Relaxed point defects in Nb9VO25 (I-4)

Each is one defect in a periodic cell, named by the atoms that it adds and removes. Nearby atoms may have rearranged, and its site needn't be the most stable one. Unless it was free, the lattice is the bulk crystal's, which may come from another functional.

One interstitial V atom (Nb27O75V4, charge +5), loosely relaxed in r2SCAN:
106
Lattice="0 0 -11.4544 7.895 -7.895 -5.7272 -7.895 -7.895 -5.7272" pbc="T T T"
O 0.013 -15.729 -21.045
O 0.857 -14.01 -19.181
O -2.913 -12.436 -19.075
Nb 1.601 -12.382 -19.141
O -0.193 -11.427 -19.05
Nb -1.924 -10.851 -19.1
O 0.74 -8.858 -17.451
O 0.016 -15.578 -17.237
O 1.786 -11.826 -17.19
O 4.608 -10.688 -17.158
O -2.373 -10.442 -17.178
Nb 2.911 -10.133 -17.178
Nb -4.426 -9.476 -17.189
O -6.038 -8.619 -17.187
O 3.235 -8.116 -17.057
O -0.172 -11.264 -15.366
O 1.122 -7.063 -15.44
Nb -1.926 -10.696 -15.303
O 2.434 -10.213 -15.288
O -3.942 -9.709 -15.251
O 3.894 -6.129 -15.273
O -2.418 -5.607 -15.284
O 0.693 -13.929 -15.204
O -2.744 -12.403 -15.197
Nb 1.474 -12.317 -15.215
O -1.253 -8.684 -15.25
V -0.078 -7.915 -14.334
O 0.013 -15.715 -13.417
O 1.773 -11.832 -13.351
O 4.445 -10.639 -13.381
O 0.773 -9.071 -13.42
O -6.061 -8.75 -13.351
O 3.352 -8.071 -13.376
O 6.052 -7.172 -13.398
O -0.793 -6.711 -13.402
Nb 4.423 -6.393 -13.359
O 2.289 -5.482 -13.351
O -2.287 -10.343 -13.347
Nb 2.705 -9.774 -13.337
Nb -4.377 -9.463 -13.345
O -3.441 -7.7 -13.347
Nb -2.772 -6.001 -13.332
O -4.42 -5.06 -13.338
O -1.733 -3.992 -13.349
O 0.632 -13.899 -11.451
O -0.111 -11.206 -11.474
Nb -1.797 -10.52 -11.461
Nb -1.395 -3.58 -11.451
O -0.661 -1.911 -11.474
O -2.597 -12.367 -11.403
Nb 1.543 -12.339 -11.432
O 2.445 -10.18 -11.431
O -3.831 -9.583 -11.429
O 3.934 -6.165 -11.42
O -2.36 -5.631 -11.422
Nb 2.017 -5.128 -11.437
O 0.244 -4.559 -11.39
O 2.773 -3.421 -11.434
O -1.172 -8.613 -11.338
O 1.206 -7.083 -11.303
V 0.042 -7.864 -10.391
O -4.55 -5.105 -9.665
O -6.016 -8.627 -9.586
O 1.756 -11.797 -9.543
O 4.498 -10.679 -9.532
O -2.318 -10.42 -9.529
Nb 2.825 -9.778 -9.53
Nb -4.35 -9.393 -9.538
O 3.414 -8.062 -9.481
O -3.364 -7.69 -9.465
O 6.044 -7.204 -9.521
Nb 4.466 -6.321 -9.478
Nb -2.905 -5.901 -9.53
O 2.383 -5.377 -9.493
O -1.767 -4.005 -9.541
O 0.78 -9.007 -9.386
O -0.734 -6.788 -9.136
Nb 0.013 -0.085 -7.765
Nb 1.922 -4.962 -7.67
O 0.201 -4.395 -7.679
O 2.502 -10.229 -7.626
O -3.984 -9.723 -7.633
O -1.469 -8.842 -7.583
O 3.963 -6.126 -7.561
O -2.638 -5.472 -7.636
Nb -1.69 -3.465 -7.62
O -0.79 -1.859 -7.591
V -0.369 -7.615 -7.518
O 1.428 -7.026 -7.457
O 2.92 -3.418 -7.403
O -0.856 -6.668 -6.23
O -3.396 -7.749 -5.701
V 1.621 -7.483 -5.676
O 5.971 -7.302 -5.704
Nb 4.562 -6.143 -5.692
Nb -2.867 -5.998 -5.693
O 2.249 -5.564 -5.685
O -4.538 -5.154 -5.683
O -1.769 -4.019 -5.723
Nb 0.015 -0.06 -3.968
O 2.83 -3.371 -3.911
O -0.732 -1.874 -3.902
O 0.199 -4.442 -3.779
Nb -1.596 -3.496 -3.823
Nb 1.949 -4.962 -3.741
Nb -0.018 -0.031 -0.135

O in place of one Nb atom (Nb26O76V3, charge +1), loosely relaxed in r2SCAN:
105
Lattice="0 0 -11.4544 7.895 -7.895 -5.7272 -7.895 -7.895 -5.7272" pbc="T T T"
O 0.819 -13.967 -19.124
Nb 1.667 -12.349 -19.056
O -0.141 -11.359 -19.095
Nb -1.822 -10.666 -19.118
O -2.782 -12.352 -19.046
O -6.057 -8.616 -17.306
O 4.536 -10.534 -17.184
O -2.266 -10.391 -17.192
Nb -4.503 -9.481 -17.205
O 0.821 -9.091 -17.196
O 1.819 -11.84 -17.145
Nb 2.754 -9.728 -17.107
O 3.46 -8.042 -17.099
O 7.794 -7.907 -15.455
O -2.774 -12.361 -15.257
O -0.154 -11.37 -15.313
Nb -1.827 -10.648 -15.321
O -3.91 -9.697 -15.288
O 1.193 -7.063 -15.284
O 3.973 -6.112 -15.272
Nb 1.647 -12.355 -15.203
O 2.488 -10.236 -15.241
O -1.19 -8.719 -15.23
O -2.461 -5.556 -15.249
O 0.771 -13.998 -15.122
V 0.012 -7.886 -14.338
Nb -7.876 -7.902 -13.74
O -6.04 -8.714 -13.532
O 4.447 -10.673 -13.363
O -2.321 -10.422 -13.359
Nb -4.431 -9.563 -13.4
O 0.823 -9.068 -13.399
O -0.792 -6.703 -13.401
Nb 4.482 -6.253 -13.374
O 2.311 -5.413 -13.385
O -4.429 -5.121 -13.357
O -1.774 -4 -13.357
O 1.785 -11.815 -13.341
Nb 2.756 -9.718 -13.296
O 3.459 -8.041 -13.344
O -3.43 -7.758 -13.324
O 6.092 -7.097 -13.319
Nb -2.75 -6.071 -13.315
O -0.559 -1.982 -11.553
O -2.53 -12.537 -11.458
O -0.123 -11.247 -11.473
Nb -1.822 -10.616 -11.486
O -7.704 -8.018 -11.52
O 3.889 -6.102 -11.469
Nb 1.861 -5.142 -11.498
O 0.154 -4.497 -11.462
Nb 1.61 -12.364 -11.392
O 2.512 -10.148 -11.419
O -3.945 -9.707 -11.447
O -1.196 -8.71 -11.422
O 1.163 -7.075 -11.432
O -2.463 -5.606 -11.432
Nb -1.612 -3.424 -11.434
O 2.661 -3.394 -11.446
O 0.69 -13.86 -11.345
V -0.005 -7.886 -10.483
Nb -7.852 -7.922 -9.781
O 6.083 -7.111 -9.738
O 4.47 -10.65 -9.553
O -2.33 -10.431 -9.564
O 0.823 -9.065 -9.556
O -0.802 -6.697 -9.554
Nb 4.474 -6.242 -9.598
O 2.319 -5.417 -9.565
O -4.463 -5.145 -9.55
O 1.814 -11.787 -9.499
Nb 2.75 -9.713 -9.471
Nb -4.434 -9.555 -9.527
O 3.464 -8.042 -9.488
O -3.438 -7.748 -9.542
Nb -2.757 -6.059 -9.499
O -1.777 -3.973 -9.524
O -6.068 -8.693 -9.343
O 3.949 -6.133 -7.666
Nb 1.828 -5.129 -7.711
O -0.792 -1.833 -7.668
O 2.507 -10.201 -7.588
O -3.886 -9.688 -7.64
O -1.17 -8.721 -7.629
O 1.198 -7.066 -7.567
O -2.471 -5.574 -7.612
O 0.162 -4.444 -7.628
O 2.798 -3.468 -7.606
Nb -1.665 -3.432 -7.623
O 7.431 -7.547 -7.46
V -0.001 -7.909 -6.677
O 7.212 -7.718 -6.258
O 5.927 -7.543 -5.895
Nb 4.31 -6.167 -5.757
O -3.493 -7.706 -5.695
O -0.835 -6.739 -5.739
Nb -2.748 -6.014 -5.677
O 2.427 -5.396 -5.739
O -4.466 -5.168 -5.735
O -1.781 -3.951 -5.696
O 0.175 -4.404 -3.871
Nb 1.826 -5.128 -3.819
O 2.793 -3.451 -3.816
Nb -1.667 -3.423 -3.759
O -0.791 -1.779 -3.601

O in place of one Nb atom (Nb26O76V3, charge +3, atomic moments summing to 1.6 μB), loosely relaxed in r2SCAN:
105
Lattice="0 0 -11.4544 7.895 -7.895 -5.7272 -7.895 -7.895 -5.7272" pbc="T T T"
O 0.993 -14.73 -21.714
O -0.023 -15.471 -21.284
O -0.139 -11.378 -19.168
Nb -1.793 -10.645 -19.165
O 0.783 -14.013 -19.069
O -2.75 -12.367 -19.059
Nb 1.652 -12.384 -19.034
O -6.081 -8.751 -17.395
O 1.75 -11.861 -17.152
O 4.412 -10.773 -17.182
O -2.278 -10.428 -17.214
Nb -4.408 -9.623 -17.24
O 0.894 -9.033 -17.195
Nb 2.869 -9.749 -17.118
O 3.745 -8.102 -17.12
O -2.779 -12.363 -15.272
O -0.158 -11.393 -15.278
Nb -1.808 -10.649 -15.328
O 2.47 -10.231 -15.257
O -3.906 -9.737 -15.301
O -1.202 -8.73 -15.259
O 1.188 -7.056 -15.285
O 3.933 -6.117 -15.274
O -2.508 -5.524 -15.284
Nb 1.651 -12.395 -15.237
O 0.767 -14.047 -15.119
V -0.008 -7.883 -14.362
O -6.076 -8.685 -13.634
O 1.788 -11.829 -13.362
O 4.429 -10.636 -13.357
O -2.365 -10.442 -13.371
Nb 2.703 -9.666 -13.371
Nb -4.422 -9.576 -13.425
O 0.794 -9.061 -13.391
O 3.448 -8.032 -13.364
O -3.464 -7.766 -13.377
O 6.105 -7.136 -13.443
O -0.818 -6.705 -13.441
Nb 4.493 -6.219 -13.398
O 2.319 -5.411 -13.38
O -4.463 -5.135 -13.387
O -1.809 -3.99 -13.359
Nb -2.773 -6.078 -13.317
O -0.624 -15.141 -12.893
O -2.549 -12.598 -11.455
O -0.131 -11.36 -11.542
Nb -1.821 -10.725 -11.513
O -3.987 -9.696 -11.475
O 3.915 -6.127 -11.487
Nb 1.789 -5.23 -11.508
O 0.136 -4.517 -11.492
O 2.639 -3.396 -11.481
Nb 1.796 -12.13 -11.412
O 2.493 -10.207 -11.436
O -1.214 -8.785 -11.434
O 1.159 -7.124 -11.436
O -2.519 -5.717 -11.443
Nb -1.583 -3.416 -11.419
O -0.795 -1.866 -11.375
O 0.498 -13.765 -11.067
V -0.046 -7.94 -10.51
O 4.443 -10.61 -9.58
O -2.344 -10.457 -9.603
Nb -4.437 -9.571 -9.565
O 0.793 -9.109 -9.574
O 6.101 -7.117 -9.629
O -0.828 -6.76 -9.554
Nb 4.473 -6.221 -9.615
O 2.322 -5.39 -9.595
O -4.482 -5.163 -9.559
O 1.821 -11.782 -9.496
O 3.432 -8.021 -9.484
O -3.465 -7.77 -9.511
Nb -2.761 -6.089 -9.52
O -1.818 -4.035 -9.526
Nb 2.715 -9.677 -9.429
O -6.1 -8.708 -9.375
O -0.805 -1.822 -7.899
Nb 1.777 -5.113 -7.756
O -3.859 -9.726 -7.679
O 3.925 -6.122 -7.686
O 0.126 -4.421 -7.67
Nb 0.009 -0.101 -7.748
O 2.489 -10.191 -7.578
O -1.142 -8.745 -7.608
O 1.21 -7.051 -7.588
O -2.52 -5.546 -7.598
Nb -1.754 -3.476 -7.635
O 2.746 -3.444 -7.599
V 0.038 -7.911 -6.674
O 6.253 -7.483 -6.533
Nb 4.165 -6.156 -5.773
O 2.357 -5.398 -5.751
O 0.082 -0.19 -5.805
O -3.53 -7.744 -5.697
O -0.847 -6.745 -5.741
Nb -2.724 -6.106 -5.679
O -4.568 -5.253 -5.733
O -1.785 -3.909 -5.715
Nb 0.017 -0.064 -3.992
Nb 1.78 -5.113 -3.793
O 0.142 -4.379 -3.844
O 2.78 -3.461 -3.838
Nb -1.724 -3.422 -3.756
O -0.81 -1.761 -3.533

O in place of one Nb atom (Nb26O76V3, charge -1), loosely relaxed in r2SCAN:
105
Lattice="0 0 -11.4544 7.895 -7.895 -5.7272 -7.895 -7.895 -5.7272" pbc="T T T"
O 0.076 -15.578 -21.042
O -2.816 -12.438 -19.064
Nb 1.618 -12.255 -19.128
O -0.207 -11.367 -19.057
Nb -1.949 -10.801 -19.119
Nb 0.024 -15.736 -18.964
O 0.785 -13.947 -19.017
O 1.825 -11.714 -17.209
O 4.475 -10.69 -17.215
O -2.36 -10.35 -17.193
Nb 2.768 -9.673 -17.151
Nb -4.453 -9.583 -17.204
O 0.809 -9.102 -17.228
O -6.122 -8.781 -17.245
O 3.541 -8.027 -17.173
O 0.793 -13.929 -15.462
O -2.812 -12.373 -15.306
Nb 1.664 -12.265 -15.318
O -0.194 -11.363 -15.346
Nb -1.877 -10.688 -15.302
O 2.479 -10.164 -15.331
O -3.942 -9.656 -15.297
O -1.216 -8.713 -15.287
O 1.173 -7.097 -15.281
O 3.913 -6.079 -15.302
O -2.582 -5.54 -15.301
Nb 0.063 -15.686 -15.093
V -0.041 -7.904 -14.353
O 1.837 -11.748 -13.509
O 3.384 -8.107 -13.489
O -0.849 -6.696 -13.462
O 4.461 -10.611 -13.411
O -2.343 -10.378 -13.387
Nb -4.463 -9.589 -13.382
O 0.759 -9.088 -13.399
O -6.083 -8.703 -13.443
O -3.477 -7.752 -13.374
O 6.035 -7.177 -13.407
Nb 4.334 -6.455 -13.41
Nb -2.826 -6.065 -13.359
O 2.284 -5.437 -13.391
O -1.775 -4.011 -13.377
Nb 2.606 -9.892 -13.276
O -4.465 -5.135 -13.309
O 0.19 -15.357 -13.241
O -2.867 -12.286 -11.465
O -0.198 -11.45 -11.491
Nb -1.731 -10.652 -11.487
O -4.035 -9.615 -11.464
O 3.897 -6.191 -11.476
O -2.435 -5.602 -11.451
Nb 1.824 -5.157 -11.512
O 0.188 -4.366 -11.493
O 2.819 -3.465 -11.458
O 2.541 -9.978 -11.429
O -1.207 -8.675 -11.421
O 1.135 -7.053 -11.431
Nb -1.74 -3.584 -11.442
O -0.878 -1.85 -11.448
Nb -0.102 -0.163 -11.367
O 2.178 -12.986 -11.348
V -0.032 -7.875 -10.473
O -4.444 -5.129 -9.65
O -2.353 -10.398 -9.557
Nb -4.452 -9.603 -9.568
O 0.78 -9.064 -9.554
Nb 4.415 -6.297 -9.568
O 2.295 -5.408 -9.575
O 4.483 -10.611 -9.543
Nb 2.7 -9.759 -9.511
O -6.075 -8.697 -9.458
O -3.475 -7.749 -9.498
O 6.061 -7.13 -9.502
O -0.845 -6.695 -9.526
Nb -2.798 -6.076 -9.494
O -1.781 -4.008 -9.534
O 1.843 -11.715 -9.44
O 3.42 -8.044 -9.448
O 3.909 -6.082 -7.659
Nb 1.794 -5.169 -7.693
O -0.758 -1.829 -7.749
O 2.486 -10.162 -7.597
O -3.913 -9.681 -7.64
O -1.191 -8.744 -7.613
O 1.186 -7.11 -7.646
O -2.602 -5.538 -7.586
O 0.117 -4.485 -7.638
O 2.731 -3.451 -7.648
Nb -1.695 -3.396 -7.632
V 0.007 -7.969 -6.741
O 6.133 -6.971 -5.77
Nb 4.456 -6.155 -5.764
O 2.297 -5.418 -5.757
O -4.46 -4.781 -5.766
O -3.535 -7.648 -5.732
O -0.784 -6.727 -5.749
Nb -2.576 -6.119 -5.694
O -1.793 -3.917 -5.716
O -0.017 -0.081 -5.673
O -5.965 -6.286 -5.306
Nb 1.797 -5.181 -3.876
O 0.134 -4.449 -3.888
O 2.735 -3.451 -3.792
Nb -1.657 -3.378 -3.785
O -0.766 -1.78 -3.576

O in place of one Nb atom (Nb26O76V3, charge -3), loosely relaxed in r2SCAN:
105
Lattice="0 0 -11.4544 7.895 -7.895 -5.7272 -7.895 -7.895 -5.7272" pbc="T T T"
Nb 0.012 -15.726 -22.773
Nb 1.661 -12.232 -19.173
O 0.821 -13.961 -19.122
O -2.853 -12.408 -19.085
O -0.214 -11.42 -19.072
Nb -1.932 -10.797 -19.117
Nb 0.045 -15.699 -18.989
O 1.798 -11.739 -17.201
O 4.486 -10.632 -17.216
O -2.335 -10.39 -17.187
Nb -4.425 -9.516 -17.197
O 0.812 -9.069 -17.21
O -6.105 -8.798 -17.156
O 3.515 -7.99 -17.171
Nb 2.782 -9.659 -17.148
O 0.813 -13.931 -15.316
O -2.829 -12.368 -15.274
Nb 1.697 -12.249 -15.296
O -0.196 -11.386 -15.322
Nb -1.873 -10.702 -15.3
O 2.48 -10.161 -15.334
O -3.93 -9.664 -15.291
O -1.197 -8.736 -15.257
O 1.173 -7.072 -15.297
O 3.917 -6.053 -15.293
O -2.529 -5.532 -15.269
Nb 0.065 -15.703 -15.16
O 7.623 -7.966 -15.216
V -0.023 -7.888 -14.36
O 1.828 -11.69 -13.487
O -6.072 -8.676 -13.469
O 3.429 -8.107 -13.539
O -0.829 -6.69 -13.453
O 4.458 -10.631 -13.409
O -2.351 -10.359 -13.383
Nb -4.45 -9.576 -13.383
O 0.805 -9.035 -13.393
O -3.468 -7.722 -13.368
Nb 4.328 -6.449 -13.389
O 2.284 -5.431 -13.386
O -1.749 -3.975 -13.361
O -0.056 -15.722 -13.305
Nb 2.633 -9.907 -13.271
O 6.046 -7.087 -13.275
Nb -2.79 -6.038 -13.324
O -4.448 -5.107 -13.317
O -2.871 -12.252 -11.454
O -0.191 -11.376 -11.507
Nb -1.739 -10.613 -11.487
O -4.025 -9.589 -11.466
O 3.874 -6.188 -11.46
Nb 1.859 -5.098 -11.495
O 0.186 -4.398 -11.478
O 2.838 -3.463 -11.457
O -0.762 -1.822 -11.491
O 2.619 -9.905 -11.422
O -1.198 -8.643 -11.425
O 1.158 -7.044 -11.422
O -2.428 -5.577 -11.445
Nb -1.65 -3.424 -11.45
O 1.171 -14.134 -11.212
V -0.007 -7.852 -10.48
O -2.348 -10.368 -9.555
Nb -4.425 -9.572 -9.565
O 0.802 -9.039 -9.551
O 6.061 -7.092 -9.563
Nb 4.404 -6.306 -9.554
O 2.292 -5.397 -9.555
O -4.432 -5.103 -9.63
O 1.842 -11.668 -9.457
O 4.484 -10.606 -9.506
Nb 2.706 -9.77 -9.504
O -6.04 -8.653 -9.48
O -3.449 -7.719 -9.503
O -0.811 -6.666 -9.531
Nb -2.755 -6.044 -9.507
O -1.753 -3.944 -9.544
O 3.431 -8.038 -9.388
Nb 1.796 -5.174 -7.677
O 2.471 -10.162 -7.578
O -3.929 -9.684 -7.638
O -1.192 -8.771 -7.611
O 1.164 -7.073 -7.608
O 3.908 -6.056 -7.644
O -2.539 -5.544 -7.617
O 0.133 -4.458 -7.625
Nb -1.681 -3.405 -7.625
O 2.732 -3.423 -7.635
O -0.765 -1.846 -7.576
V -0.036 -7.942 -6.707
O -5.61 -6.099 -6.368
O -3.451 -7.741 -5.75
O 6.129 -6.913 -5.754
O -0.871 -6.766 -5.752
Nb 4.459 -6.13 -5.746
Nb -2.746 -6.042 -5.681
O 2.3 -5.381 -5.744
O -1.845 -3.965 -5.712
O -0.044 -0.089 -5.684
O -4.628 -5.364 -5.644
Nb 1.815 -5.158 -3.862
O 0.147 -4.448 -3.878
Nb -1.66 -3.403 -3.792
O 2.734 -3.415 -3.799
O -0.746 -1.826 -3.746

O in place of one Nb atom (Nb26O76V3, charge -5), loosely relaxed in r2SCAN:
105
Lattice="0 0 -11.4544 7.895 -7.895 -5.7272 -7.895 -7.895 -5.7272" pbc="T T T"
O 0.951 -14.008 -19.104
O -2.827 -12.283 -19.067
Nb 1.681 -12.35 -19.09
O -0.172 -11.426 -19.129
Nb -1.817 -10.627 -19.138
O 4.446 -10.7 -17.256
O -6.073 -8.644 -17.285
O 1.768 -11.855 -17.182
O -2.294 -10.386 -17.196
Nb 2.754 -9.713 -17.158
Nb -4.49 -9.505 -17.208
O 0.803 -9.194 -17.111
O 3.496 -8.076 -17.062
Nb 1.666 -12.329 -15.261
O -0.155 -11.3 -15.315
Nb -1.825 -10.591 -15.33
O 2.49 -10.239 -15.277
O -3.918 -9.655 -15.32
O -1.207 -8.651 -15.275
O -7.652 -7.866 -15.276
O 1.172 -7.092 -15.255
O -2.469 -5.602 -15.266
O 0.72 -13.902 -15.184
O -2.718 -12.34 -15.239
O 3.936 -6.104 -15.204
V 0 -7.89 -14.308
O 1.758 -11.803 -13.365
O 4.363 -10.714 -13.383
O -2.245 -10.321 -13.373
Nb -4.451 -9.784 -13.371
O 0.799 -9.078 -13.396
O -6.176 -9.032 -13.36
O 3.538 -8.065 -13.353
O 6.192 -6.949 -13.368
O -0.813 -6.696 -13.379
Nb 4.512 -6.22 -13.354
O 2.293 -5.446 -13.364
O -4.394 -5.039 -13.39
O -1.723 -3.965 -13.363
Nb 2.803 -9.736 -13.346
O -3.52 -7.714 -13.348
Nb -2.765 -6.097 -13.334
O 0.732 -13.9 -11.51
O -2.719 -12.339 -11.458
Nb 1.731 -12.348 -11.455
O -0.144 -11.296 -11.461
Nb -1.802 -10.59 -11.478
O 3.936 -6.118 -11.511
Nb 1.87 -5.132 -11.465
O 2.756 -3.412 -11.5
O 2.495 -10.232 -11.442
O -3.927 -9.659 -11.422
O -1.213 -8.644 -11.407
O -7.653 -7.834 -11.447
O 1.157 -7.087 -11.432
O -2.48 -5.599 -11.446
O 0.162 -4.438 -11.414
Nb -1.651 -3.461 -11.448
O -0.809 -1.818 -11.394
V 0.005 -7.876 -10.467
O 5.987 -7.089 -9.839
O 1.78 -11.829 -9.551
O -2.294 -10.388 -9.562
O 0.801 -9.128 -9.632
O 3.477 -8.069 -9.615
Nb 7.68 -7.798 -9.579
O 2.428 -5.459 -9.647
O -4.49 -5.17 -9.579
O -1.868 -3.963 -9.576
O 4.456 -10.678 -9.48
Nb 2.778 -9.727 -9.524
Nb -4.504 -9.52 -9.546
O -6.088 -8.667 -9.463
O -3.436 -7.73 -9.521
O -0.805 -6.683 -9.507
Nb -2.727 -6.062 -9.518
Nb 4.242 -6.087 -9.493
O 1.097 -4.945 -7.667
O 2.454 -10.189 -7.633
O -3.899 -9.632 -7.647
O -1.146 -8.754 -7.62
O 7.75 -7.852 -7.636
O 1.288 -7.468 -7.601
O 4.324 -6.451 -7.625
O -2.544 -5.552 -7.64
O 0.037 -4.235 -7.633
O 3.163 -3.612 -7.642
Nb -1.644 -3.485 -7.632
O -1.021 -1.685 -7.618
Nb 0.057 -0.107 -7.635
V 0.086 -7.967 -6.658
O -0.757 -6.599 -5.854
Nb 4.284 -6.1 -5.757
Nb 7.709 -7.795 -5.697
O -3.393 -7.737 -5.733
Nb -2.618 -6.094 -5.701
O -4.461 -5.185 -5.735
O -1.886 -3.954 -5.69
O 2.427 -5.487 -5.641
O 6.006 -7.085 -5.423
Nb 1.874 -5.152 -3.852
O 0.164 -4.436 -3.884
O -0.809 -1.822 -3.878
Nb -1.63 -3.475 -3.817
O 2.759 -3.431 -3.763

O in place of one Nb atom (Nb26O76V3, charge -2, atomic moments summing to 0.9 μB), loosely relaxed in r2SCAN:
105
Lattice="0 0 -11.4544 7.895 -7.895 -5.7272 -7.895 -7.895 -5.7272" pbc="T T T"
Nb 1.648 -12.222 -19.154
O 0.803 -13.951 -19.078
O -2.841 -12.421 -19.061
Nb -1.942 -10.81 -19.105
Nb 0.047 -15.691 -19.012
O -0.212 -11.402 -19.033
O 1.823 -11.71 -17.198
O 4.489 -10.642 -17.204
O -2.351 -10.361 -17.18
Nb -4.436 -9.573 -17.19
O 0.811 -9.062 -17.21
O -6.077 -8.725 -17.201
O 3.551 -8.007 -17.161
Nb 2.765 -9.652 -17.14
O 0.815 -13.931 -15.436
O -2.826 -12.367 -15.288
Nb 1.686 -12.251 -15.312
O -0.193 -11.382 -15.322
Nb -1.875 -10.704 -15.292
O 2.47 -10.162 -15.325
O -3.935 -9.656 -15.282
O -1.201 -8.726 -15.275
O 7.786 -7.902 -15.266
O 1.175 -7.084 -15.287
O 3.915 -6.06 -15.295
O -2.554 -5.542 -15.288
Nb 0.081 -15.698 -15.204
V -0.03 -7.9 -14.354
O 1.843 -11.734 -13.489
O 3.399 -8.11 -13.507
O -0.834 -6.698 -13.454
O 4.457 -10.618 -13.435
O -2.336 -10.367 -13.38
Nb -4.446 -9.578 -13.366
O 0.781 -9.07 -13.39
O -6.062 -8.673 -13.426
O -3.461 -7.737 -13.367
O 6.039 -7.13 -13.357
Nb 4.324 -6.466 -13.399
O 2.279 -5.43 -13.386
O -1.766 -4.006 -13.37
O 0.069 -15.512 -13.321
Nb 2.619 -9.92 -13.262
Nb -2.805 -6.048 -13.348
O -4.458 -5.119 -13.317
O -0.793 -1.831 -11.563
O -2.85 -12.267 -11.452
O -0.167 -11.385 -11.509
Nb -1.725 -10.623 -11.481
O -4.003 -9.61 -11.459
O 3.881 -6.186 -11.467
O -2.424 -5.577 -11.453
Nb 1.831 -5.148 -11.501
O 0.183 -4.392 -11.483
Nb -1.697 -3.495 -11.455
O 2.81 -3.457 -11.451
O 2.604 -9.951 -11.418
O -1.205 -8.651 -11.416
O 1.154 -7.058 -11.424
Nb -0.04 -0.071 -11.397
O 1.191 -13.992 -11.089
V -0.02 -7.865 -10.469
Nb -4.421 -9.592 -9.565
O 0.786 -9.055 -9.551
Nb 4.411 -6.311 -9.561
O 2.288 -5.396 -9.56
O -4.437 -5.119 -9.647
O -1.757 -3.974 -9.551
O 4.481 -10.605 -9.494
O -2.335 -10.387 -9.544
Nb 2.709 -9.766 -9.5
O -6.037 -8.662 -9.498
O -3.447 -7.736 -9.504
O 6.061 -7.109 -9.547
O -0.822 -6.68 -9.521
Nb -2.773 -6.058 -9.511
O 1.814 -11.659 -9.436
O 3.413 -8.031 -9.409
Nb 1.798 -5.163 -7.682
O -0.755 -1.846 -7.668
O 2.482 -10.153 -7.575
O -3.916 -9.678 -7.634
O -1.187 -8.753 -7.601
O 1.177 -7.088 -7.622
O 3.92 -6.065 -7.644
O -2.59 -5.545 -7.61
O 0.12 -4.479 -7.616
Nb -1.684 -3.397 -7.634
O 2.731 -3.432 -7.634
V -0.022 -7.935 -6.717
O -5.63 -5.996 -6.165
O -0.839 -6.709 -5.758
O -3.484 -7.697 -5.731
O 6.168 -6.912 -5.746
Nb -2.674 -6.077 -5.7
Nb 4.472 -6.137 -5.75
O 2.312 -5.4 -5.748
O -1.859 -3.928 -5.715
O -0.087 -0.13 -5.7
O -4.678 -5.213 -5.59
Nb 1.806 -5.171 -3.873
O 0.135 -4.456 -3.899
Nb -1.655 -3.392 -3.792
O 2.731 -3.429 -3.788
O -0.743 -1.815 -3.651

O in place of one Nb atom (Nb26O76V3, charge -4, atomic moments summing to 0.8 μB), loosely relaxed in r2SCAN:
105
Lattice="0 0 -11.4544 7.895 -7.895 -5.7272 -7.895 -7.895 -5.7272" pbc="T T T"
O 0.905 -13.99 -19.101
O -2.792 -12.296 -19.067
Nb 1.68 -12.33 -19.088
O -0.159 -11.395 -19.13
Nb -1.806 -10.599 -19.14
O -6.071 -8.647 -17.296
O 1.773 -11.851 -17.18
O 4.452 -10.712 -17.246
O -2.289 -10.384 -17.198
Nb 2.763 -9.718 -17.152
Nb -4.49 -9.509 -17.211
O 0.821 -9.172 -17.13
O 3.504 -8.082 -17.077
Nb 1.667 -12.336 -15.259
O -0.152 -11.298 -15.314
Nb -1.828 -10.603 -15.334
O 2.495 -10.236 -15.268
O -3.922 -9.665 -15.319
O -1.203 -8.656 -15.27
O -7.649 -7.909 -15.275
O -2.477 -5.597 -15.266
O 0.723 -13.91 -15.206
O -2.72 -12.344 -15.244
O 1.165 -7.1 -15.246
O 3.93 -6.123 -15.201
V -0.008 -7.887 -14.305
O 1.748 -11.813 -13.363
O 4.348 -10.756 -13.391
O -2.269 -10.333 -13.375
Nb -4.452 -9.796 -13.372
O 0.798 -9.094 -13.388
O -6.166 -9.001 -13.36
O 3.535 -8.089 -13.351
Nb -7.806 -7.955 -13.364
O 6.181 -7.004 -13.37
O -0.817 -6.691 -13.383
Nb 4.526 -6.202 -13.357
O 2.304 -5.456 -13.368
O -4.414 -5.053 -13.385
O -1.722 -3.966 -13.362
Nb 2.744 -9.711 -13.34
O -3.52 -7.716 -13.347
Nb -2.773 -6.099 -13.333
O 0.738 -13.912 -11.481
Nb 1.724 -12.354 -11.455
O -2.725 -12.339 -11.454
O -0.142 -11.299 -11.465
Nb -1.802 -10.593 -11.478
O 3.933 -6.136 -11.519
Nb 1.873 -5.137 -11.469
O 2.756 -3.417 -11.51
O 2.507 -10.231 -11.448
O -3.929 -9.665 -11.425
O -1.203 -8.652 -11.411
O -7.649 -7.876 -11.447
O 1.16 -7.096 -11.442
O -2.481 -5.596 -11.443
O 0.159 -4.448 -11.405
Nb -1.643 -3.466 -11.447
O -0.805 -1.823 -11.408
V 0.012 -7.878 -10.47
O 5.99 -7.097 -9.852
O 2.437 -5.461 -9.655
O 1.788 -11.828 -9.551
O -2.29 -10.387 -9.562
O 0.814 -9.123 -9.627
O 3.48 -8.073 -9.597
Nb 7.682 -7.802 -9.577
O -4.483 -5.171 -9.564
O -1.861 -3.953 -9.559
O 4.461 -10.686 -9.487
Nb 2.787 -9.732 -9.52
Nb -4.503 -9.517 -9.545
O -6.084 -8.664 -9.451
O -3.426 -7.731 -9.513
O -0.795 -6.676 -9.521
Nb -2.72 -6.062 -9.516
Nb 4.25 -6.1 -9.501
O 1.072 -4.95 -7.678
O 2.46 -10.199 -7.631
O -3.891 -9.642 -7.648
O -1.151 -8.733 -7.621
O 7.748 -7.842 -7.635
O 1.258 -7.395 -7.606
O 4.322 -6.429 -7.626
O -2.491 -5.538 -7.639
O 0.087 -4.158 -7.622
O 3.074 -3.609 -7.64
Nb -1.724 -3.42 -7.628
O -1.033 -1.703 -7.613
V 0.083 -7.942 -6.656
O -0.757 -6.594 -5.835
Nb 4.296 -6.108 -5.752
O -4.46 -5.185 -5.756
Nb 7.711 -7.803 -5.703
O -3.391 -7.739 -5.737
Nb -2.629 -6.091 -5.7
O -1.893 -3.94 -5.702
O 2.432 -5.493 -5.637
O 6.012 -7.089 -5.412
Nb 1.88 -5.149 -3.855
O 0.159 -4.447 -3.901
O -0.804 -1.827 -3.856
Nb -1.621 -3.478 -3.812
O 2.757 -3.433 -3.761
